Relaxed surfaces of YInTe4 (I4/mcm)

Miller indices refer to the conventional cell with roughly a = 6.8 Å, c = 16.8 Å. A slab's termination, or an adsorbate's site, needn't be the most stable one. Unless it was free, the lattice is the bulk crystal's, which may come from another functional.

A (001) slab (4 In, 16 Te and 4 Y atoms), relaxed in r2SCAN+rVV10:
24
Lattice="6.8012 0 0 0 6.8012 0 0 0 32.2226" pbc="T T F"
In 0 0 7.951
Te 4.439 0.939 10.038
Te 0.939 2.362 10.038
Te 5.862 4.439 10.038
Te 2.362 5.862 10.038
Y 3.401 3.401 11.786
Y 0 0 11.965
Te 2.465 1.04 13.724
Te 5.761 2.465 13.724
Te 1.04 4.336 13.724
Te 4.336 5.761 13.724
In 0 0 16.129
In 3.401 3.401 16.094
Te 2.36 0.935 18.499
Te 5.866 2.36 18.499
Te 0.935 4.441 18.499
Te 4.441 5.866 18.499
Y 3.401 3.401 20.257
Y 0 0 20.437
Te 4.339 1.038 22.185
Te 1.038 2.462 22.185
Te 5.763 4.339 22.185
Te 2.462 5.763 22.185
In 3.401 3.401 24.272

A (001) slab (4 In, 16 Te and 4 Y atoms), relaxed in r2SCAN+rVV10 with the first 8 atoms held:
24
Lattice="6.8012 0 0 0 6.8012 0 0 0 29.836" pbc="T T F"
In 0 0 13.725
In 3.401 3.401 13.725
Te 4.39 0.989 16.111
Te 0.989 2.411 16.111
Te 5.812 4.39 16.111
Te 2.411 5.812 16.111
Y 0 0 17.955
Y 3.401 3.401 17.955
Te 2.412 0.989 7.733
Te 5.813 2.412 7.733
Te 0.989 4.389 7.733
Te 4.389 5.813 7.733
Y 0 0 9.531
Y 3.401 3.401 9.531
Te 4.389 0.988 11.478
Te 0.988 2.413 11.478
Te 5.813 4.389 11.478
Te 2.413 5.813 11.478
Te 2.373 1.028 19.855
Te 5.774 2.373 19.855
Te 1.028 4.428 19.855
Te 4.428 5.774 19.855
In 0 0 21.866
In 3.401 3.401 21.866
